Relaxed crystal structures

Cd3B2S6 (R-3), relaxed in r2SCAN+rVV10:
{"group": "R-3", "cell": {"a": 10.947, "c": 7.026}, "sites": [["Cd", "9d", 0.5, 0, 0.5], ["B", "6c", 0, 0, 0.2293], ["S", "18f", 0.1273, 0.1873, 0.2366]]}

Sn3B2S6 (R-3m), relaxed in PBEsol:
{"group": "R-3m", "cell": {"a": 11.205, "c": 6.48}, "sites": [["Sn", "9d", 0.5, 0, 0.5], ["B", "6c", 0, 0, 0.2281], ["S", "18h", 0.094, 0.906, 0.2428]]}

Pd3Se6S2 (R-3), relaxed in r2SCAN+rVV10:
{"group": "R-3", "cell": {"a": 8.71, "c": 10.11}, "sites": [["Pd", "9d", 0.5, 0, 0.5], ["S", "6c", 0, 0, 0.0986], ["Se", "18f", 0.0211, 0.2582, 0.3751]]}

Mg3S8 (R-3), relaxed in r2SCAN+rVV10:
{"group": "R-3", "cell": {"a": 8.514, "c": 10.524}, "sites": [["Mg", "9d", 0.5, 0, 0.5], ["S", "6c", 0, 0, 0.0994], ["S", "18f", 0.0392, 0.264, 0.3685]]}

Hg3Sc2S6 (R-3), relaxed in r2SCAN+rVV10:
{"group": "R-3", "cell": {"a": 7.128, "c": 19.262}, "sites": [["Hg", "9d", 0.5, 0, 0.5], ["Sc", "6c", 0, 0, 0.3421], ["S", "18f", 0.4046, 0.0149, 0.07]]}

Ag3Ti2S6 (R-3), relaxed in r2SCAN+rVV10:
{"group": "R-3", "cell": {"a": 6.097, "c": 20.962}, "sites": [["Ag", "9d", 0.5, 0, 0.5], ["Ti", "6c", 0, 0, 0.3414], ["S", "18f", 0.3543, 0.0073, 0.0649]]}
